Relaxed structures from a DFT study of Pb on B's site in free-standing monolayer h-BN

They can include metastable forms and reference structures, such as a clean host or a free molecule. Learned potentials proposed many of the starting structures, and made any amorphous part.

A slab (B80N81Pb, charge +1), relaxed in HSE06:
162
Lattice="22.4557 0 0 -11.2278 19.4472 0 0 0 16" pbc="T T F"
B 9.983 0.001 6.74
B 12.477 0.001 6.741
N 9.98 1.441 6.737
N 12.476 1.441 6.743
B 11.229 2.162 6.734
N 8.732 3.601 6.742
N 11.227 3.601 6.731
B 9.981 4.322 6.729
B 12.474 4.322 6.739
N 7.485 5.761 6.741
N 9.979 5.762 6.725
N 12.474 5.762 6.733
B 8.734 6.483 6.728
B 11.227 6.482 6.726
B 13.72 6.482 6.745
N 6.238 7.922 6.735
N 8.733 7.922 6.728
N 11.227 7.922 6.731
N 13.722 7.922 6.743
B 4.993 8.645 6.738
B 7.487 8.643 6.731
B 9.98 8.642 6.735
B 12.474 8.641 6.744
N -2.496 10.083 6.747
N 0 10.083 6.742
N 2.496 10.083 6.734
N 4.992 10.084 6.729
N 7.487 10.084 6.738
B -3.744 10.803 6.748
B -1.248 10.805 6.736
B 1.249 10.805 6.73
B 3.744 10.805 6.727
B 6.24 10.805 6.737
N -3.743 12.244 6.748
N -1.248 12.244 6.727
N 1.249 12.245 6.719
N 3.745 12.245 6.725
B -2.495 12.964 6.738
B 0.001 12.965 6.72
B 2.497 12.966 6.721
B 4.992 12.965 6.743
N -2.496 14.406 6.745
N 0.001 14.406 6.72
N 2.498 14.407 6.725
B -1.246 15.126 6.732
B 1.249 15.126 6.722
B 3.745 15.127 6.748
N -1.247 16.567 6.736
N 1.249 16.567 6.727
B 0.002 17.287 6.729
B 2.497 17.288 6.746
N 0.001 18.728 6.731
B 7.492 0.002 6.8
B 14.97 0.002 6.796
N 7.483 1.441 6.79
N 14.972 1.442 6.804
B 6.243 2.164 6.83
B 8.735 2.162 6.752
B 13.722 2.162 6.766
N 6.236 3.6 6.801
N 13.722 3.602 6.761
N 16.216 3.603 6.844
B 4.995 4.324 6.83
B 7.488 4.323 6.757
B 14.966 4.323 6.788
N 4.99 5.76 6.789
N 14.969 5.762 6.769
N 17.463 5.763 6.832
B 1.25 6.489 6.847
B 3.748 6.487 6.798
B 6.24 6.484 6.752
B 16.213 6.484 6.785
B 18.704 6.489 6.834
N -3.745 7.924 6.787
N -1.249 7.922 6.798
N 1.247 7.921 6.788
N 3.744 7.923 6.76
N 16.216 7.922 6.765
B -2.498 8.645 6.775
B -0.001 8.646 6.774
B 2.497 8.645 6.758
B 14.968 8.642 6.755
B 17.462 8.644 6.766
N -4.991 10.083 6.755
N 9.981 10.083 6.756
N 12.475 10.082 6.768
N 14.969 10.082 6.765
B 8.734 10.803 6.761
B 11.227 10.8 6.784
B 13.722 10.799 6.785
B 16.217 10.8 6.767
N -6.238 12.242 6.787
N 6.24 12.246 6.751
N 8.735 12.245 6.798
N 11.228 12.242 6.841
N 13.722 12.242 6.832
B -4.99 12.961 6.777
B 7.487 12.963 6.792
B 14.972 12.954 6.835
N -4.991 14.404 6.803
N 4.994 14.407 6.762
N 7.489 14.406 6.836
B -3.741 15.124 6.779
B 6.239 15.125 6.816
N -3.744 16.567 6.794
N 3.746 16.568 6.763
B -2.492 17.287 6.762
B 4.991 17.288 6.817
N -2.495 18.728 6.762
N 2.497 18.729 6.755
N 4.992 18.73 6.839
B 5.009 0.003 6.943
B 17.459 0.002 6.937
N 4.987 1.44 6.917
B 16.214 2.164 6.863
N 3.741 3.598 6.916
B 2.507 4.336 6.939
B 17.456 4.325 6.882
N -2.501 5.768 6.891
N -0.002 5.762 6.904
N 2.497 5.764 6.855
B -1.254 6.49 6.863
B 9.981 12.96 6.859
B 12.474 12.955 6.881
N -7.483 14.397 6.893
B -6.235 15.116 6.867
B 8.732 15.119 6.934
N -6.238 16.564 6.91
N 6.241 16.568 6.86
B -4.983 17.285 6.852
N -4.987 18.727 6.86
N 17.465 1.444 6.956
B 3.749 2.164 6.984
N 18.708 3.604 6.984
B -0.005 4.341 7.028
B 19.94 4.34 6.989
N 9.983 14.404 6.953
N 12.475 14.4 6.982
B 13.728 15.099 6.99
N 8.732 16.56 7.038
B -7.471 17.272 7.033
B 7.48 17.284 6.982
N 7.479 18.729 7.039
B 18.702 2.165 7.058
N -1.261 3.621 7.097
N 1.253 3.615 7.061
B 11.226 15.114 7.056
N -8.722 16.545 7.1
N -7.47 18.724 7.065
N 2.49 1.438 7.168
B 2.543 0.002 7.255
N 19.952 1.444 7.257
B 1.274 2.201 7.253
B 21.163 2.205 7.298
N 11.227 16.557 7.256
B 12.491 17.225 7.299
B 9.955 17.276 7.288
B 8.71 19.43 7.289
N 9.89 18.675 7.598
N -0.001 1.63 7.671
N -9.817 18.631 7.672
Pb 11.132 19.393 9.281

A slab (B80N81Pb, net moment 1 μB), relaxed in HSE06:
162
Lattice="22.4557 0 0 -11.2278 19.4472 0 0 0 16" pbc="T T F"
B 9.98 -0.001 6.701
B 12.474 -0.001 6.695
N 9.98 1.441 6.721
N 12.474 1.441 6.713
B 11.227 2.161 6.724
B 13.722 2.161 6.75
N 11.227 3.603 6.75
N -3.744 12.242 6.748
N -1.248 12.24 6.72
N 1.248 12.24 6.727
B -2.496 12.962 6.721
B 0 12.961 6.708
B 2.496 12.962 6.733
N -2.496 14.402 6.704
N 0 14.402 6.684
N 2.496 14.402 6.712
B -3.744 15.123 6.736
B -1.248 15.123 6.684
B 1.248 15.122 6.687
B 3.744 15.123 6.744
N -3.743 16.564 6.736
N -1.248 16.564 6.676
N 1.248 16.563 6.677
N 3.743 16.564 6.737
B -2.496 17.284 6.704
B 0 17.284 6.673
B 2.495 17.284 6.702
N -2.494 18.726 6.714
N -0.001 18.726 6.679
N 2.493 18.726 6.707
B 7.487 -0.002 6.775
B 14.967 -0.002 6.762
N 7.486 1.44 6.801
N 14.969 1.44 6.78
B 8.733 2.161 6.767
N 8.733 3.602 6.789
N 13.721 3.602 6.769
B 7.487 4.322 6.836
B 9.98 4.323 6.777
B 12.474 4.323 6.766
B 14.968 4.323 6.807
N 7.486 5.763 6.839
N 9.98 5.764 6.801
N 12.474 5.764 6.789
N 14.968 5.763 6.808
B 8.734 6.485 6.826
B 11.227 6.486 6.807
B 13.721 6.486 6.804
B 16.215 6.483 6.825
N -3.745 7.921 6.823
N -1.248 7.917 6.843
N 6.239 7.923 6.848
N 8.734 7.926 6.844
N 11.227 7.927 6.838
N 13.721 7.926 6.822
N 16.216 7.924 6.814
B -4.993 8.644 6.807
B -2.496 8.64 6.811
B 0 8.639 6.823
B 2.496 8.64 6.833
B 4.992 8.644 6.84
B 12.474 8.649 6.847
B 14.968 8.647 6.822
N -4.992 10.083 6.791
N -2.496 10.079 6.771
N 0 10.078 6.773
N 2.495 10.079 6.79
N 4.991 10.083 6.82
N 14.968 10.087 6.836
B -6.24 10.806 6.814
B -3.744 10.802 6.768
B -1.248 10.8 6.753
B 1.248 10.8 6.762
B 3.744 10.802 6.791
B 6.24 10.806 6.84
N -6.24 12.245 6.82
N 3.743 12.242 6.768
N 6.239 12.245 6.842
B -4.992 12.964 6.78
B 4.992 12.964 6.798
N -4.991 14.403 6.779
N 4.991 14.403 6.791
B -4.99 17.283 6.811
B 4.99 17.283 6.807
N -4.984 18.725 6.826
N 4.983 18.725 6.814
B 6.24 2.159 6.889
B 16.214 2.16 6.861
N 6.24 3.601 6.888
N 16.214 3.601 6.855
B 4.994 4.319 6.938
B 17.46 4.32 6.902
N -2.499 5.762 6.929
N 4.992 5.76 6.898
N 17.463 5.761 6.862
B -1.25 6.479 6.912
B 1.249 6.478 6.925
B 3.747 6.482 6.902
B 6.24 6.483 6.86
B 18.708 6.483 6.869
N 1.248 7.917 6.855
N 3.744 7.921 6.854
B 7.487 8.647 6.85
B 9.981 8.648 6.858
N 7.487 10.087 6.861
N 9.981 10.089 6.897
N 12.474 10.089 6.887
B 8.735 10.811 6.898
B 11.228 10.812 6.926
B 13.72 10.811 6.881
N 8.736 12.251 6.94
N 13.72 12.251 6.926
B -7.487 12.968 6.887
B 7.487 12.968 6.903
N -7.486 14.406 6.921
N 7.486 14.407 6.931
B -6.239 15.124 6.858
B 6.239 15.124 6.865
N -6.234 16.563 6.886
N 6.235 16.563 6.885
B 6.225 19.443 6.94
N 4.997 1.439 6.991
N 17.458 1.44 6.963
N 3.748 3.597 7.037
N 18.706 3.599 7.004
B 2.508 4.325 7.049
B 19.946 4.327 7.024
N 0 5.754 6.966
N 2.498 5.761 6.955
N 11.228 12.251 6.997
B 9.983 12.977 7.019
B 12.473 12.977 7.013
B -7.477 17.279 7.048
B 7.478 17.28 7.039
B -6.226 19.442 6.959
B 3.752 2.153 7.117
B 18.702 2.155 7.085
N -1.261 3.609 7.138
B -0.001 4.32 7.088
N 9.983 14.415 7.123
N 12.473 14.414 7.12
B -8.731 15.128 7.058
B 8.732 15.129 7.061
N 8.725 16.561 7.147
N -7.456 18.721 7.095
N 7.456 18.723 7.078
N 1.259 3.606 7.15
B 11.228 15.147 7.247
N -8.723 16.559 7.153
N 2.516 1.433 7.339
N 19.937 1.436 7.307
B 1.291 2.176 7.347
B 21.161 2.179 7.332
B -8.681 19.408 7.44
B 8.681 19.414 7.408
N 11.229 16.576 7.498
B -9.937 17.284 7.505
B 9.942 17.287 7.488
N -0.005 1.615 7.666
N 9.805 18.668 7.818
N -9.798 18.658 7.858
Pb 11.217 19.425 9.327

A slab (B80N81Pb, charge +2, net moment 1 μB), relaxed in HSE06:
162
Lattice="22.4557 0 0 -11.2278 19.4472 0 0 0 16" pbc="T T F"
B 9.98 0 6.726
B 12.475 0.002 6.727
N 9.98 1.441 6.726
N 12.476 1.441 6.724
B 11.229 2.16 6.715
B 13.722 2.16 6.747
N 8.733 3.601 6.743
N 11.228 3.601 6.707
N 13.723 3.601 6.731
B 9.979 4.321 6.715
B 12.475 4.323 6.707
N 7.486 5.762 6.75
N 9.981 5.762 6.706
N 12.476 5.762 6.696
N 14.97 5.762 6.725
B 8.733 6.484 6.72
B 11.23 6.481 6.696
B 13.722 6.481 6.701
B 16.218 6.484 6.736
N -3.743 7.922 6.737
N 6.238 7.922 6.742
N 8.733 7.923 6.718
N 11.228 7.923 6.701
N 13.723 7.923 6.696
N 16.218 7.922 6.708
B -2.495 8.644 6.73
B 0.001 8.641 6.748
B 4.991 8.645 6.744
B 7.487 8.642 6.73
B 9.979 8.642 6.717
B 12.475 8.644 6.705
B 14.972 8.642 6.7
B 17.464 8.642 6.709
N -4.991 10.084 6.696
N -2.495 10.082 6.696
N 0 10.082 6.706
N 2.495 10.083 6.719
N 4.991 10.083 6.731
N 7.486 10.084 6.742
N 9.98 10.083 6.744
N 12.475 10.084 6.731
N 14.97 10.084 6.71
B -6.238 10.805 6.709
B -3.741 10.803 6.691
B -1.249 10.802 6.69
B 1.248 10.805 6.702
B 3.745 10.803 6.721
B 6.237 10.803 6.744
B 13.721 10.803 6.739
N -6.239 12.245 6.734
N -3.744 12.245 6.692
N -1.248 12.244 6.677
N 1.248 12.244 6.688
N 3.744 12.245 6.722
B -4.992 12.964 6.724
B -2.496 12.967 6.685
B 0.002 12.964 6.679
B 2.494 12.964 6.706
N -2.497 14.406 6.696
N 0 14.406 6.682
N 2.497 14.406 6.715
B -3.742 15.126 6.736
B -1.249 15.125 6.691
B 1.248 15.128 6.7
N -1.248 16.567 6.703
N 1.249 16.567 6.71
B -2.496 17.289 6.735
B 0.002 17.286 6.706
B 2.494 17.286 6.745
N -2.496 18.728 6.748
N 0 18.727 6.713
B 7.489 0.001 6.801
B 14.969 0.001 6.804
N 7.485 1.442 6.803
N 14.971 1.441 6.798
B 8.733 2.163 6.754
N 6.239 3.602 6.834
N 16.218 3.601 6.816
B 7.488 4.321 6.772
B 14.97 4.322 6.753
B 17.461 4.322 6.847
N 4.991 5.761 6.815
N 17.465 5.761 6.787
B -3.745 6.483 6.791
B -1.25 6.483 6.841
B 3.747 6.483 6.816
B 6.238 6.482 6.766
N -1.248 7.92 6.767
N 1.248 7.92 6.778
N 3.743 7.922 6.766
B 2.495 8.642 6.752
B 8.733 10.804 6.763
B 11.23 10.802 6.762
N 6.238 12.244 6.768
N 8.734 12.245 6.812
N 11.228 12.243 6.825
N 13.722 12.244 6.79
B -7.484 12.961 6.789
B 4.991 12.966 6.757
B 7.487 12.961 6.818
N -4.993 14.407 6.758
N 4.993 14.407 6.787
B -6.238 15.124 6.832
B 3.745 15.126 6.759
N -3.745 16.568 6.763
N 3.745 16.567 6.78
B -4.989 17.287 6.837
N 2.496 18.728 6.753
B 6.241 2.163 6.863
B 16.215 2.164 6.853
B 4.994 4.324 6.868
N -2.497 5.762 6.859
N 0 5.76 6.902
N 2.497 5.763 6.876
B 1.25 6.485 6.851
B 9.98 12.96 6.864
B 12.475 12.961 6.853
N -7.486 14.403 6.854
N 7.486 14.403 6.88
B 6.237 15.122 6.858
N -6.24 16.567 6.892
N 6.239 16.567 6.911
B 4.988 17.288 6.853
N -4.989 18.728 6.863
N 4.989 18.728 6.871
B 5.003 0.005 6.966
B 17.452 0.004 6.969
N 4.991 1.443 6.963
N 17.464 1.443 6.958
B 3.752 2.165 7.047
B 18.704 2.166 7.038
N 3.746 3.601 6.968
N 18.711 3.601 6.953
B 0 4.333 7.034
B 2.506 4.33 6.975
B 19.95 4.331 6.962
N 9.982 14.403 6.966
N 12.474 14.403 6.956
B 8.731 15.112 6.977
B 11.229 15.115 7.043
B 13.725 15.112 6.96
B -7.475 17.28 7.027
B 7.476 17.281 7.04
N -1.254 3.611 7.085
N 1.254 3.61 7.091
N -8.728 16.555 7.083
N 8.728 16.556 7.094
N -7.474 18.728 7.085
N 7.474 18.728 7.09
N 2.501 1.443 7.233
N 19.955 1.444 7.228
N 11.228 16.559 7.231
B 2.533 0.004 7.291
B 19.924 0.005 7.29
B 1.27 2.191 7.292
B 21.185 2.191 7.288
B 9.966 17.251 7.293
B 12.491 17.251 7.289
N 0 1.588 7.653
N -9.852 18.652 7.654
N 9.854 18.654 7.653
Pb 0.001 0 9.323

A slab (B80N81Pb, charge -1), relaxed in r2SCAN+rVV10:
162
Lattice="22.4948 0 0 -11.2474 19.4811 0 0 0 16" pbc="T T F"
N 0 10.099 6.645
B -1.25 10.821 6.635
B 1.25 10.821 6.632
N -1.25 12.265 6.607
N 1.25 12.265 6.604
N 3.751 12.266 6.647
B -2.501 12.988 6.626
B 0 12.987 6.598
B 2.502 12.988 6.621
N -2.501 14.431 6.627
N 0 14.431 6.596
N 2.502 14.432 6.624
B -1.251 15.153 6.616
B 1.252 15.153 6.615
N -1.251 16.596 6.637
N 1.251 16.596 6.638
B 9.995 0 6.72
B 12.5 0 6.722
N -1.249 7.934 6.743
N 1.25 7.934 6.738
B -4.997 8.657 6.749
B -2.498 8.654 6.72
B 0 8.653 6.705
B 2.498 8.654 6.712
B 4.997 8.656 6.737
N -4.999 10.101 6.712
N -2.5 10.1 6.665
N 2.5 10.1 6.657
N 4.999 10.101 6.7
B -6.249 10.825 6.741
B -3.75 10.822 6.674
B 3.75 10.822 6.665
B 6.249 10.825 6.73
N -6.25 12.267 6.744
N -3.75 12.266 6.655
N 6.25 12.267 6.736
B -5.002 12.99 6.702
B 5.002 12.991 6.695
N -5.001 14.432 6.718
N 5.002 14.432 6.714
B -3.754 15.155 6.681
B 3.754 15.155 6.679
N -3.752 16.596 6.711
N 3.752 16.597 6.712
B -2.504 17.318 6.688
B 0 17.317 6.65
B 2.504 17.318 6.69
N -2.501 18.76 6.728
N 0 18.76 6.686
N 2.501 18.76 6.731
B 7.493 -0.001 6.814
B 15.002 -0.001 6.819
N 9.996 1.443 6.754
N 12.499 1.443 6.757
B 8.741 2.162 6.806
B 11.248 2.163 6.761
B 13.754 2.162 6.812
N 8.746 3.607 6.816
N 11.248 3.607 6.779
N 13.749 3.607 6.824
B 9.995 4.327 6.792
B 12.5 4.327 6.796
N 7.496 5.771 6.821
N 9.997 5.772 6.79
N 12.498 5.772 6.795
N 14.998 5.771 6.833
B -3.746 6.49 6.845
B -1.248 6.487 6.845
B 1.248 6.487 6.841
B 3.746 6.489 6.834
B 6.243 6.489 6.816
B 8.745 6.493 6.795
B 11.248 6.494 6.789
B 13.75 6.493 6.803
B 16.252 6.489 6.829
N -3.749 7.935 6.762
N 3.749 7.935 6.75
N 6.247 7.935 6.767
N 8.747 7.937 6.782
N 11.248 7.937 6.793
N 13.748 7.937 6.791
N 16.248 7.935 6.78
B 7.497 8.659 6.768
B 9.997 8.661 6.795
B 12.498 8.661 6.8
B 14.998 8.659 6.779
N 7.499 10.103 6.762
N 9.998 10.103 6.82
N 12.497 10.103 6.824
N 14.996 10.103 6.772
B 8.749 10.83 6.811
B 13.746 10.829 6.818
B -7.5 12.992 6.824
B 7.501 12.993 6.818
B -6.254 15.157 6.818
B 6.254 15.157 6.816
B -5.006 17.319 6.814
B 5.006 17.319 6.816
N 7.493 1.443 6.854
N 15.002 1.443 6.861
N 6.247 3.606 6.938
N 16.248 3.606 6.949
B 7.492 4.325 6.856
B 15.003 4.325 6.867
N -2.5 5.773 6.898
N 0 5.771 6.904
N 2.501 5.773 6.89
N 4.996 5.768 6.868
N 17.499 5.768 6.881
B 11.247 10.83 6.858
N 8.75 12.27 6.857
N 11.247 12.268 6.936
N 13.745 12.27 6.862
N -7.498 14.429 6.873
N 7.499 14.429 6.869
N -6.25 16.596 6.877
N 6.25 16.596 6.877
N -4.998 18.76 6.867
N 4.998 18.76 6.872
B 6.236 2.16 6.961
B 16.259 2.16 6.97
B 4.989 4.32 6.969
B 17.506 4.321 6.98
B 10 13 6.96
B 12.495 13 6.962
B -8.747 15.155 7.037
B 8.747 15.155 7.035
B -6.251 19.479 7.036
B 6.251 19.479 7.041
N 4.996 1.443 7.095
N 17.498 1.443 7.102
N 3.748 3.605 7.103
N 18.746 3.605 7.112
B -2.496 4.329 7.059
B 0 4.326 7.093
B 2.496 4.329 7.052
N 9.999 14.432 7.092
N 12.496 14.432 7.093
B -7.5 17.318 7.07
B 7.501 17.318 7.072
N -1.259 3.626 7.184
N 1.259 3.626 7.181
B 11.248 15.172 7.248
N -8.737 16.578 7.163
N 8.737 16.578 7.164
N -7.478 18.758 7.164
N 7.478 18.758 7.168
B 3.732 2.154 7.255
B 18.763 2.154 7.262
N 11.248 16.581 7.55
N 2.512 1.449 7.557
N 19.983 1.449 7.561
B -1.239 2.212 7.592
B 1.239 2.212 7.59
B -9.949 17.301 7.577
B 9.95 17.3 7.579
B -8.71 19.446 7.581
B 8.711 19.446 7.584
N 0.001 1.67 7.982
N -9.799 18.643 7.971
N 9.8 18.643 7.973
Pb 11.249 19.474 9.404

A slab (B80N81Pb, charge -1), relaxed in HSE06:
162
Lattice="22.4557 0 0 -11.2278 19.4472 0 0 0 16" pbc="T T F"
N -1.248 12.244 6.644
N 1.248 12.244 6.648
B 0 12.965 6.645
N -1.247 7.92 6.722
N 1.248 7.92 6.725
B -2.494 8.639 6.714
B 0 8.638 6.699
B 2.494 8.639 6.72
N -4.991 10.083 6.729
N -2.495 10.082 6.676
N 0 10.082 6.66
N 2.495 10.082 6.683
N 4.99 10.083 6.74
B -3.743 10.804 6.692
B -1.248 10.802 6.657
B 1.248 10.802 6.66
B 3.743 10.803 6.701
N -3.744 12.245 6.68
N 3.744 12.245 6.689
B -4.993 12.967 6.719
B -2.497 12.965 6.661
B 2.497 12.965 6.667
B 4.993 12.967 6.728
N -4.992 14.406 6.73
N -2.496 14.406 6.669
N 0 14.406 6.653
N 2.496 14.406 6.673
N 4.992 14.406 6.736
B -3.746 15.128 6.708
B -1.249 15.126 6.669
B 1.249 15.126 6.67
B 3.747 15.128 6.712
N -3.744 16.567 6.737
N -1.248 16.567 6.695
N 1.248 16.567 6.695
N 3.745 16.567 6.737
B -2.498 17.287 6.732
B 0 17.287 6.71
B 2.499 17.287 6.731
N 0 18.727 6.748
B 7.48 -0.001 6.838
B 9.979 -0.001 6.778
B 12.477 -0.001 6.776
B 14.976 -0.001 6.835
N 9.979 1.44 6.817
N 12.477 1.44 6.815
B 11.228 2.159 6.827
B -3.739 6.478 6.824
B -1.246 6.475 6.806
B 1.246 6.475 6.808
B 3.739 6.478 6.83
B 16.223 6.478 6.844
N -3.743 7.922 6.754
N 3.743 7.922 6.762
N 6.237 7.922 6.81
N 13.724 7.923 6.845
N 16.219 7.922 6.801
B -4.989 8.642 6.759
B 4.989 8.642 6.769
B 7.484 8.644 6.824
B 14.972 8.644 6.815
N 7.486 10.085 6.813
N 14.97 10.085 6.802
B -6.238 10.806 6.761
B 6.238 10.806 6.772
B 13.722 10.81 6.846
N -6.239 12.245 6.758
N 6.238 12.245 6.768
B -7.487 12.97 6.826
B 7.487 12.969 6.835
B -6.243 15.13 6.81
B 6.243 15.13 6.816
B -4.997 17.289 6.816
B 4.997 17.288 6.817
N -2.496 18.727 6.774
N 2.496 18.727 6.771
N 7.481 1.44 6.882
N 14.975 1.44 6.878
B 8.727 2.158 6.857
B 13.729 2.158 6.853
N 8.731 3.6 6.876
N 11.228 3.601 6.853
N 13.725 3.6 6.872
N 16.22 3.6 6.947
B 7.479 4.318 6.899
B 9.978 4.32 6.865
B 12.477 4.32 6.863
B 14.976 4.318 6.894
N -2.496 5.762 6.856
N 0 5.76 6.855
N 2.496 5.762 6.859
N 4.988 5.758 6.876
N 7.484 5.761 6.874
N 9.98 5.762 6.869
N 12.476 5.762 6.866
N 14.972 5.761 6.868
N 17.468 5.758 6.869
B 6.233 6.478 6.852
B 8.73 6.481 6.864
B 11.228 6.482 6.867
B 13.726 6.482 6.859
N 8.732 7.923 6.852
N 11.228 7.924 6.867
B 9.98 8.646 6.864
B 12.476 8.646 6.86
N 9.98 10.086 6.874
N 12.475 10.086 6.87
B 8.734 10.81 6.854
B 11.228 10.811 6.896
N 8.735 12.248 6.879
N 11.228 12.247 6.949
N 13.721 12.249 6.871
N -7.486 14.404 6.857
N 7.485 14.404 6.864
N -6.239 16.567 6.859
N 6.239 16.567 6.862
N -4.989 18.728 6.866
N 4.989 18.728 6.865
B 6.225 2.156 6.967
B 16.231 2.156 6.964
N 6.236 3.6 6.952
B -2.492 4.32 7.009
B 0 4.318 7.036
B 2.492 4.32 7.01
B 4.98 4.313 6.964
B 17.476 4.313 6.96
B 9.983 12.978 6.964
B 12.473 12.978 6.961
B -8.732 15.13 7.007
B 8.732 15.129 7.012
B -7.489 17.289 7.036
B 7.489 17.288 7.038
B -6.241 19.445 7.013
B 6.241 19.445 7.013
N 4.986 1.44 7.073
N 17.469 1.441 7.072
N -1.256 3.618 7.124
N 1.256 3.618 7.124
N 3.741 3.598 7.071
N 18.715 3.598 7.07
N 9.982 14.409 7.071
N 12.474 14.409 7.068
N -8.723 16.551 7.121
N 8.723 16.551 7.125
N -7.467 18.726 7.124
N 7.467 18.726 7.126
B 3.723 2.15 7.217
B 18.733 2.15 7.217
B 11.228 15.148 7.215
N 2.504 1.446 7.506
N 19.952 1.446 7.506
B -1.235 2.209 7.536
B 1.235 2.209 7.535
N 11.228 16.556 7.503
B -9.933 17.273 7.532
B 9.933 17.273 7.533
B -8.697 19.413 7.534
B 8.698 19.413 7.535
N 0 1.67 7.934
N -9.782 18.613 7.929
N 9.783 18.613 7.931
Pb 0.001 -0.001 9.356

A slab (B80N81Pb, charge -2, net moment 1 μB), relaxed in r2SCAN+rVV10:
162
Lattice="22.4948 0 0 -11.2474 19.4811 0 0 0 16" pbc="T T F"
N 0 10.099 6.641
B -1.25 10.821 6.636
B 1.25 10.821 6.636
N -1.25 12.265 6.615
N 1.251 12.265 6.616
B -2.501 12.988 6.636
B 0 12.987 6.612
B 2.502 12.988 6.637
N -2.501 14.431 6.642
N 0 14.431 6.616
N 2.501 14.431 6.643
B -1.251 15.153 6.637
B 1.252 15.153 6.637
N -1.249 7.933 6.723
N 1.25 7.933 6.723
B -2.498 8.654 6.709
B 0 8.653 6.692
B 2.499 8.654 6.709
N -4.999 10.101 6.718
N -2.5 10.1 6.662
N 2.5 10.1 6.662
N 5 10.101 6.718
B -3.75 10.822 6.678
B 3.75 10.822 6.678
N -3.75 12.266 6.662
N 3.751 12.266 6.663
B -5.002 12.99 6.71
B 5.002 12.99 6.711
N -5.001 14.432 6.725
N 5.002 14.432 6.726
B -3.753 15.154 6.693
B 3.754 15.154 6.694
N -3.752 16.596 6.725
N -1.251 16.596 6.663
N 1.251 16.596 6.663
N 3.752 16.596 6.726
B -2.503 17.317 6.71
B 0 17.317 6.679
B 2.504 17.318 6.711
N 0 18.76 6.719
B 7.493 -0.001 6.832
B 9.996 -0.001 6.753
B 12.499 -0.001 6.754
B 15.002 -0.001 6.833
N 9.996 1.443 6.793
N 12.499 1.443 6.793
B 8.742 2.162 6.84
B 11.248 2.163 6.803
B 13.753 2.162 6.841
N 11.248 3.607 6.826
B 9.996 4.327 6.84
B 12.499 4.327 6.84
N 9.997 5.772 6.841
N 12.498 5.772 6.841
B -3.746 6.489 6.832
B -1.248 6.486 6.818
B 1.248 6.486 6.818
B 3.746 6.489 6.831
B 6.244 6.49 6.84
B 8.746 6.493 6.84
B 11.248 6.494 6.839
B 13.749 6.493 6.84
B 16.251 6.49 6.841
N -3.749 7.935 6.753
N 3.749 7.935 6.753
N 6.248 7.935 6.792
N 8.748 7.937 6.826
N 11.248 7.937 6.841
N 13.748 7.937 6.826
N 16.247 7.935 6.793
B -4.997 8.656 6.753
B 4.998 8.657 6.753
B 7.497 8.659 6.803
B 9.997 8.661 6.84
B 12.498 8.661 6.84
B 14.998 8.659 6.803
N 7.499 10.103 6.793
N 14.996 10.103 6.793
B -6.249 10.825 6.753
B 6.25 10.825 6.754
B 8.749 10.829 6.842
B 13.746 10.829 6.841
N -6.25 12.266 6.754
N 6.25 12.266 6.755
B -7.5 12.992 6.833
B 7.501 12.992 6.834
B -6.254 15.157 6.82
B 6.254 15.157 6.821
B -5.006 17.319 6.82
B 5.006 17.319 6.821
N -2.501 18.76 6.754
N 2.501 18.76 6.755
N 7.494 1.443 6.876
N 15.001 1.443 6.877
N 8.747 3.607 6.857
N 13.749 3.607 6.857
B 7.493 4.326 6.888
B 15.002 4.326 6.888
N -2.5 5.772 6.872
N 0 5.77 6.873
N 2.501 5.772 6.872
N 4.997 5.768 6.875
N 7.497 5.771 6.857
N 14.998 5.771 6.857
N 17.499 5.768 6.876
N 9.998 10.103 6.858
N 12.497 10.103 6.858
B 11.248 10.829 6.889
N 8.75 12.27 6.878
N 13.745 12.27 6.877
N -7.499 14.429 6.874
N 7.499 14.429 6.875
N -6.25 16.596 6.874
N 6.25 16.596 6.875
N -4.998 18.76 6.873
N 4.998 18.76 6.874
B 6.237 2.16 6.973
B 16.258 2.16 6.974
N 6.247 3.606 6.954
N 16.248 3.606 6.955
B -2.496 4.328 7.032
B 2.497 4.328 7.032
B 4.99 4.321 6.973
B 17.506 4.321 6.974
N 11.248 12.268 6.956
B 10 13 6.975
B 12.495 12.999 6.975
B -8.747 15.155 7.034
B 8.748 15.155 7.035
B -6.251 19.479 7.033
B 6.251 19.479 7.034
N 4.996 1.443 7.093
N 17.499 1.443 7.094
N 3.748 3.605 7.093
N 18.747 3.605 7.093
B 0 4.325 7.061
N 10 14.433 7.095
N 12.496 14.433 7.095
B -7.501 17.318 7.062
B 7.501 17.318 7.063
B 3.732 2.154 7.245
B 18.763 2.154 7.246
N -1.259 3.624 7.152
N 1.259 3.624 7.152
B 11.248 15.172 7.247
N -8.738 16.579 7.154
N 8.738 16.579 7.154
N -7.479 18.759 7.153
N 7.479 18.759 7.154
N 2.511 1.449 7.541
N 19.985 1.449 7.542
N 11.248 16.582 7.543
B -1.238 2.213 7.567
B 1.239 2.213 7.567
B -9.95 17.302 7.568
B 9.95 17.302 7.569
B -8.711 19.447 7.567
B 8.712 19.447 7.568
N 0 1.672 7.96
N -9.799 18.645 7.96
N 9.8 18.645 7.961
Pb 0.001 0 9.388
